Relaxed crystal structures

WMnP (Pnma), relaxed in r2SCAN:
{"group": "Pnma", "cell": {"a": 6.741, "b": 3.069, "c": 8.213}, "sites": [["Mn", "4c", -0.0087, 0.25, 0.1384], ["W", "4c", 0.1599, 0.25, 0.5859], ["P", "4c", 0.3077, 0.25, 0.8575]]}

MnIrP (Pnma), relaxed in r2SCAN:
{"group": "Pnma", "cell": {"a": 6.277, "b": 3.756, "c": 6.992}, "sites": [["Mn", "4c", 0.0286, 0.25, 0.1666], ["Ir", "4c", 0.1517, 0.25, 0.5641], ["P", "4c", 0.2639, 0.25, 0.8776]]}

FeIrP (Pnma), relaxed in r2SCAN:
{"group": "Pnma", "cell": {"a": 6.234, "b": 3.76, "c": 6.748}, "sites": [["Fe", "4c", 0.0347, 0.25, 0.1433], ["Ir", "4c", 0.1434, 0.25, 0.5696], ["P", "4c", 0.2593, 0.25, 0.8845]]}

MnPtP (Pnma), relaxed in r2SCAN:
{"group": "Pnma", "cell": {"a": 6.281, "b": 3.77, "c": 7.472}, "sites": [["Mn", "4c", 0.0173, 0.25, 0.1609], ["Pt", "4c", 0.151, 0.25, 0.5848], ["P", "4c", 0.2581, 0.25, 0.8842]]}
